Relaxed structures from a DFT study of C on N's site next to a vacancy of O in Si2N2O (Cmc21)

They can include metastable forms, forms that only their symmetry keeps from distorting, and reference structures, such as a clean host or a free molecule. Many lattices were held, and may come from another functional. Learned potentials proposed many of the starting structures, and made any amorphous part.

A supercell with the defect (1 C, 63 N, 31 O and 64 Si atoms, net moment 1 μB), relaxed in HSE06:
159
Lattice="4.4423 8.2515 -9.7118 -4.4423 -8.2515 -9.7118 -13.327 -2.7505 0" pbc="T T T"
N -1.938 -0.669 -18.671
Si -11.744 -3.57 -16.995
Si -10.446 -0.826 -17.001
Si -7.287 -0.84 -17.004
Si -1.569 -0.82 -16.998
O -13.321 -3.884 -16.764
O -8.868 -1.154 -16.785
N -6.366 -2.088 -16.251
N -11.366 -2.066 -16.236
N -2.474 -2.078 -16.246
N -6.929 0.672 -16.247
N -1.956 0.68 -16.238
Si -10.466 -4.669 -14.551
Si -7.31 -4.671 -14.571
Si -11.761 -1.921 -14.569
Si -6.004 -1.933 -14.579
Si -2.859 -1.929 -14.576
Si -10.455 0.826 -14.572
Si -7.305 0.822 -14.577
Si -1.585 0.828 -14.565
O -8.886 -4.349 -14.337
O -4.433 -1.611 -14.339
O -8.88 1.132 -14.335
O -0.009 1.153 -14.336
N -10.831 -6.183 -13.798
N -11.386 -3.423 -13.799
N -6.384 -3.434 -13.813
N -2.49 -3.432 -13.811
N -10.842 -0.677 -13.815
N -6.93 -0.691 -13.832
N -1.949 -0.682 -13.812
N -6.396 2.067 -13.814
N -2.524 2.06 -13.808
Si -10.451 -0.84 -12.152
Si -7.326 -0.846 -12.169
Si -10.462 -6.325 -12.127
Si -7.316 -6.321 -12.139
Si -11.766 -3.571 -12.129
Si -6.012 -3.575 -12.138
Si -2.868 -3.575 -12.139
Si -1.586 -0.824 -12.136
Si -6.065 1.917 -12.127
Si -2.906 1.914 -12.135
Si -1.548 4.652 -12.138
Si 1.607 4.657 -12.129
O -8.888 -6.636 -11.883
O -13.34 -3.893 -11.889
O -4.44 -3.906 -11.9
O -8.889 -1.224 -11.927
O -4.485 1.584 -11.873
O 0.029 4.32 -11.89
N -15.259 -7.561 -11.386
N -11.372 -7.579 -11.377
N -10.845 -4.816 -11.378
N -6.937 -4.815 -11.384
N -11.391 -2.058 -11.382
N -6.384 -2.061 -11.391
N -2.516 -2.062 -11.382
N -10.746 0.684 -11.39
N -7.06 0.685 -11.415
N -1.96 0.684 -11.382
N -2.503 3.424 -11.392
N -6.386 3.463 -11.431
N 1.972 6.173 -11.388
Si -7.642 0.767 -9.76
Si -6.045 3.612 -9.752
Si -16.207 -10.148 -9.719
Si -14.894 -7.412 -9.712
Si -11.739 -7.431 -9.706
Si -6.023 -7.413 -9.717
Si -10.463 -4.665 -9.708
Si -7.315 -4.667 -9.712
Si -11.736 -1.901 -9.706
Si -6.051 -1.905 -9.71
Si -2.895 -1.909 -9.71
Si -10.223 0.801 -9.73
Si -1.565 0.834 -9.712
Si -2.881 3.572 -9.72
Si -1.536 6.305 -9.708
Si 1.644 6.296 -9.71
O -13.315 -7.123 -9.458
O -4.452 -7.076 -9.485
O -8.888 -4.344 -9.475
O -4.472 -1.578 -9.455
O 0.011 1.166 -9.464
O -4.461 3.862 -9.49
O 0.055 6.528 -9.444
N -15.28 -8.917 -8.957
N -11.325 -8.935 -8.959
N -10.832 -6.175 -8.955
N -6.946 -6.176 -8.956
N -11.382 -3.42 -8.955
N -6.389 -3.429 -8.958
N -2.498 -3.419 -8.961
N -10.758 -0.682 -8.96
N -7.051 -0.706 -8.969
N -1.954 -0.674 -8.959
C -6.618 2.071 -8.965
N -2.494 2.071 -8.959
N -1.968 4.811 -8.96
N 2.162 4.818 -8.956
N -6.939 4.852 -8.959
Si -10.46 -6.325 -7.284
Si -7.314 -6.325 -7.283
Si -11.763 -3.576 -7.286
Si -6.011 -3.583 -7.287
Si -2.866 -3.581 -7.288
Si -10.446 -0.838 -7.274
Si -7.32 -0.841 -7.27
Si -1.585 -0.827 -7.286
Si -2.881 1.924 -7.292
Si -1.545 4.656 -7.302
Si 1.639 4.664 -7.313
Si -6.062 1.91 -7.245
O -4.466 1.619 -7.087
O 0.048 4.348 -7.147
O -8.887 -6.641 -7.04
O -13.337 -3.892 -7.046
O -4.438 -3.91 -7.049
O -8.885 -1.167 -6.984
N -15.264 -7.57 -6.533
N -10.843 -4.82 -6.528
N -6.934 -4.822 -6.524
N -11.397 -2.063 -6.537
N -6.378 -2.076 -6.527
N -2.498 -2.074 -6.528
N -6.94 0.649 -6.481
N -10.804 0.674 -6.52
N -1.972 0.676 -6.529
N -6.414 3.431 -6.501
N -2.471 3.423 -6.527
Si -10.465 -4.673 -4.855
Si -7.317 -4.676 -4.852
Si -11.764 -1.912 -4.864
Si -6.009 -1.933 -4.85
Si -2.864 -1.929 -4.854
Si -1.585 0.832 -4.86
Si -10.45 0.824 -4.845
Si -7.309 0.81 -4.819
O -8.89 -4.344 -4.619
O -4.437 -1.61 -4.608
O -8.88 1.14 -4.576
O -0.011 1.163 -4.626
N -11.394 -3.421 -4.12
N -6.376 -3.446 -4.097
N -2.483 -3.433 -4.097
N -10.832 -0.683 -4.097
N -6.928 -0.699 -4.078
N -1.948 -0.678 -4.104
N -2.507 2.071 -4.101
Si -11.759 -3.554 -2.45
Si -10.446 -0.823 -2.426
Si -7.296 -0.845 -2.409
Si -1.575 -0.82 -2.434
O -13.328 -3.88 -2.189
O -8.875 -1.158 -2.173
N -11.384 -2.055 -1.677
N -6.354 -2.083 -1.669
N -1.958 0.683 -1.675
